Relaxed structures: P-31m CdAs2O6(10-10) on P63mc CdBr2(0001) [4H polytype]

3 cells of CdAs2O6(10-10) on 5 of CdBr2(0001), with [1-21-3] along [1-100]; the film is strained by +0.6% and −3.3% in the plane and +1.1% along its normal. The learned potential PET-MAD placed the film on the substrate, for up to three pairs of terminations. DFT then relaxed up to 6 Å on each side of the interface, with the rest of the substrate held and the rest of the film rigid, and the same atoms of each slab alone.

The interface (30 As, 40 Br, 35 Cd and 90 O atoms), relaxed in r2SCAN+rVV10:
195
Lattice="0 6.9108 0 -9.9749 -3.4554 0 0 0 60.48" pbc="T T F"
Br -5.985 -1.156 7.481
Br -7.98 2.3 7.481
Br -3.99 2.3 7.481
Br 0 2.299 7.481
Br -1.995 5.755 7.481
Cd -7.979 -2.307 9.041
Cd -9.974 1.148 9.041
Cd -5.984 1.148 9.041
Cd -1.994 1.148 9.041
Cd -3.989 4.603 9.041
Br -7.98 -0.004 10.602
Br -3.99 -0.004 10.602
Br -5.985 3.451 10.602
Br -1.995 3.451 10.602
Br 0 6.907 10.602
Br -7.98 -2.304 13.745
Br -5.985 1.152 13.745
Br -1.995 1.152 13.745
Br -3.99 4.607 13.745
Br 0 4.607 13.745
Cd -5.985 -1.152 15.316
Cd -7.98 2.304 15.316
Cd -3.99 2.304 15.316
Cd 0 2.304 15.316
Cd -1.995 5.759 15.316
Br -7.98 0 16.886
Br -3.99 0 16.886
Br 0 0 16.886
Br -5.985 3.455 16.886
Br -1.995 3.455 16.886
Br -5.985 -1.152 20.051
Br -7.98 2.304 20.051
Br -3.99 2.304 20.051
Br 0 2.304 20.051
Br -1.995 5.759 20.051
Cd -7.98 -2.304 21.622
Cd -5.985 1.152 21.622
Cd -1.995 1.152 21.622
Cd -3.99 4.607 21.622
Cd 0 4.607 21.622
Br -7.98 0 23.192
Br -3.99 0 23.192
Br 0 0 23.192
Br -5.985 3.455 23.192
Br -1.995 3.455 23.192
Br -9.971 1.176 26.337
Br -2.022 1.177 26.323
Br -7.99 -2.278 26.363
Br -5.993 1.175 26.369
Br -4.022 4.636 26.356
Cd -8.003 2.327 27.932
Cd -4.002 2.329 27.911
Cd -0.014 2.323 27.889
Cd -2.009 5.795 27.888
Cd -5.996 -1.118 27.95
Br -1.991 3.498 29.427
Br -7.987 0.031 29.497
Br -3.983 0.036 29.502
Br -0.043 0.029 29.477
Br -6.019 3.487 29.488
O -8.694 1.957 32.246
O -8.986 -1.796 32.255
O -5.38 -1.52 32.252
O -5.664 1.619 32.255
O -2.05 1.906 32.254
O -2.344 5.118 32.25
As -7.181 1.787 32.877
As -0.531 1.782 32.883
As -3.861 5.259 32.881
Cd -7.181 -1.664 33.841
Cd -3.859 1.793 33.839
Cd -0.531 5.245 33.84
O -3.636 -0.459 34.195
O -7.414 0.593 34.193
O -0.745 0.586 34.197
O -6.953 2.987 34.188
O -0.317 2.989 34.189
O -4.074 4.052 34.189
As -7.183 1.793 35.605
As -0.531 1.793 35.604
As -3.856 5.248 35.604
O -8.731 -2.013 35.731
O -5.63 -1.313 35.729
O -5.407 1.436 35.724
O -8.958 2.148 35.728
O -2.308 2.145 35.728
O -2.082 4.897 35.732
O -3.75 -0.302 36.803
O -7.287 0.436 36.807
O -0.637 0.435 36.803
O -7.077 3.156 36.802
O -0.424 3.155 36.801
O -3.961 3.887 36.8
As -5.519 0.064 36.971
As -8.845 3.522 36.972
As -2.194 3.521 36.971
O -8.548 -2.241 38.375
O -5.813 -1.081 38.375
Cd -8.844 0.064 38.375
Cd -2.194 0.064 38.375
O -5.223 1.214 38.375
O -9.138 2.374 38.375
O -2.488 2.374 38.375
Cd -5.519 3.52 38.375
O -1.898 4.67 38.375
As -5.519 0.068 39.778
As -8.844 3.524 39.778
As -2.195 3.524 39.778
O -3.749 -0.296 39.983
O -7.292 0.439 39.981
O -0.642 0.439 39.981
O -7.074 3.159 39.983
O -0.424 3.159 39.983
O -3.967 3.894 39.981
O -8.737 -2.031 41.017
O -5.632 -1.302 41.004
O -5.412 1.424 41.017
O -8.957 2.154 41.004
O -2.307 2.154 41.004
O -2.087 4.88 41.017
As -7.182 1.796 41.216
As -0.532 1.796 41.216
As -3.857 5.252 41.216
Cd -7.182 -1.664 42.618
O -3.561 -0.514 42.618
O -7.475 0.647 42.618
O -0.826 0.647 42.618
Cd -3.857 1.792 42.618
O -6.886 2.942 42.618
O -0.236 2.942 42.618
O -4.15 4.102 42.618
Cd -0.532 5.247 42.618
As -7.182 1.796 44.021
As -0.532 1.796 44.021
As -3.857 5.252 44.021
O -8.736 -2.024 44.226
O -5.63 -1.289 44.224
O -5.411 1.432 44.226
O -8.955 2.166 44.224
O -2.305 2.166 44.224
O -2.086 4.887 44.226
O -7.294 0.426 45.247
O -0.644 0.426 45.247
O -3.969 3.881 45.247
O -3.749 -0.304 45.26
O -7.074 3.152 45.26
O -0.424 3.152 45.26
As -5.519 0.069 45.459
As -8.844 3.524 45.459
As -2.194 3.524 45.459
O -8.548 -2.241 46.861
O -5.813 -1.081 46.861
Cd -8.844 0.064 46.861
Cd -2.194 0.064 46.861
O -5.223 1.214 46.861
O -9.138 2.374 46.861
O -2.488 2.374 46.861
Cd -5.519 3.52 46.861
O -1.898 4.67 46.861
As -5.518 0.065 48.267
As -8.843 3.521 48.267
As -2.193 3.521 48.267
O -3.751 -0.303 48.43
O -7.287 0.436 48.427
O -0.637 0.436 48.427
O -7.076 3.153 48.43
O -0.425 3.153 48.43
O -3.962 3.892 48.427
O -8.729 -2.016 49.505
O -5.632 -1.308 49.507
O -5.404 1.44 49.505
O -8.957 2.148 49.507
O -2.307 2.148 49.507
O -2.079 4.895 49.505
As -7.18 1.793 49.633
As -0.53 1.793 49.633
As -3.855 5.249 49.633
O -3.636 -0.464 51.043
O -7.401 0.592 51.039
O -0.751 0.592 51.039
O -6.961 2.991 51.043
O -0.311 2.991 51.043
O -4.076 4.047 51.039
Cd -7.173 -1.664 51.397
Cd -3.848 1.792 51.397
Cd -0.523 5.247 51.397
As -7.176 1.789 52.358
As -0.526 1.789 52.358
As -3.851 5.244 52.358
O -8.982 -1.81 52.981
O -5.365 -1.528 52.993
O -5.657 1.645 52.981
O -8.69 1.928 52.993
O -2.041 1.928 52.993
O -2.332 5.101 52.981

The strained slab of P-31m CdAs2O6(10-10) alone (30 As, 15 Cd and 90 O atoms), relaxed in r2SCAN+rVV10:
135
Lattice="0 6.9108 0 -9.9749 -3.4554 0 0 0 34.56" pbc="T T F"
O -8.99 -1.804 6.911
O -5.372 -1.515 6.908
O -5.665 1.652 6.91
O -8.696 1.94 6.909
O -2.047 1.94 6.908
O -2.341 5.108 6.911
As -7.18 1.797 7.539
As -0.531 1.797 7.539
As -3.857 5.253 7.539
Cd -7.182 -1.657 8.509
Cd -3.856 1.798 8.508
Cd -0.531 5.253 8.509
O -3.639 -0.458 8.852
O -7.402 0.599 8.853
O -0.753 0.599 8.853
O -6.964 2.997 8.853
O -0.314 2.997 8.852
O -4.077 4.055 8.853
As -7.183 1.798 10.268
As -0.533 1.798 10.268
As -3.858 5.254 10.268
O -8.734 -2.01 10.394
O -5.633 -1.308 10.393
O -5.408 1.445 10.393
O -8.958 2.147 10.393
O -2.308 2.148 10.393
O -2.083 4.901 10.393
O -3.755 -0.295 11.464
O -7.288 0.436 11.463
O -0.638 0.437 11.463
O -7.08 3.16 11.465
O -0.431 3.16 11.465
O -3.963 3.893 11.464
As -5.522 0.069 11.634
As -8.847 3.524 11.634
As -2.197 3.525 11.634
O -8.55 -2.237 13.038
O -5.815 -1.077 13.038
Cd -8.846 0.068 13.038
Cd -2.196 0.068 13.038
O -5.225 1.218 13.038
O -9.14 2.378 13.038
O -2.49 2.378 13.038
Cd -5.521 3.524 13.038
O -1.9 4.674 13.038
As -5.522 0.072 14.441
As -8.846 3.528 14.441
As -2.196 3.528 14.441
O -3.751 -0.292 14.646
O -7.294 0.443 14.644
O -0.644 0.443 14.644
O -7.076 3.164 14.646
O -0.426 3.164 14.646
O -3.969 3.898 14.644
O -8.739 -2.027 15.68
O -5.634 -1.298 15.667
O -5.414 1.428 15.68
O -8.959 2.158 15.667
O -2.309 2.158 15.667
O -2.089 4.884 15.68
As -7.184 1.801 15.879
As -0.534 1.801 15.879
As -3.859 5.256 15.879
Cd -7.184 -1.659 17.281
O -3.563 -0.509 17.281
O -7.477 0.651 17.281
O -0.828 0.651 17.281
Cd -3.859 1.796 17.281
O -6.888 2.946 17.281
O -0.238 2.946 17.281
O -4.152 4.106 17.281
Cd -0.534 5.251 17.281
As -7.184 1.8 18.684
As -0.534 1.8 18.684
As -3.859 5.256 18.684
O -8.738 -2.019 18.889
O -5.632 -1.285 18.887
O -5.413 1.436 18.889
O -8.957 2.171 18.887
O -2.307 2.171 18.887
O -2.088 4.891 18.889
O -3.751 -0.3 19.923
O -7.296 0.43 19.91
O -0.646 0.43 19.91
O -7.076 3.156 19.923
O -0.426 3.156 19.923
O -3.971 3.885 19.91
As -5.521 0.073 20.122
As -8.846 3.528 20.122
As -2.196 3.528 20.122
O -8.55 -2.237 21.524
O -5.815 -1.077 21.524
Cd -8.846 0.068 21.524
Cd -2.196 0.068 21.524
O -5.225 1.218 21.524
O -9.14 2.378 21.524
O -2.49 2.378 21.524
Cd -5.521 3.524 21.524
O -1.9 4.674 21.524
As -5.52 0.069 22.93
As -8.845 3.525 22.93
As -2.195 3.525 22.93
O -3.753 -0.298 23.093
O -7.289 0.44 23.09
O -0.639 0.44 23.09
O -7.077 3.157 23.093
O -0.427 3.157 23.093
O -3.964 3.896 23.09
O -8.731 -2.012 24.168
O -5.634 -1.304 24.17
O -5.406 1.444 24.168
O -8.959 2.152 24.17
O -2.309 2.152 24.17
O -2.081 4.899 24.168
As -7.182 1.797 24.296
As -0.532 1.797 24.296
As -3.857 5.253 24.296
O -3.638 -0.46 25.706
O -7.403 0.596 25.703
O -0.753 0.596 25.703
O -6.963 2.995 25.706
O -0.313 2.995 25.706
O -4.078 4.051 25.703
Cd -7.175 -1.659 26.06
Cd -3.85 1.796 26.06
Cd -0.525 5.251 26.06
As -7.178 1.793 27.021
As -0.528 1.793 27.021
As -3.853 5.248 27.021
O -8.984 -1.806 27.645
O -5.659 1.65 27.645
O -2.334 5.105 27.645
O -5.368 -1.524 27.656
O -8.692 1.932 27.656
O -2.042 1.932 27.656
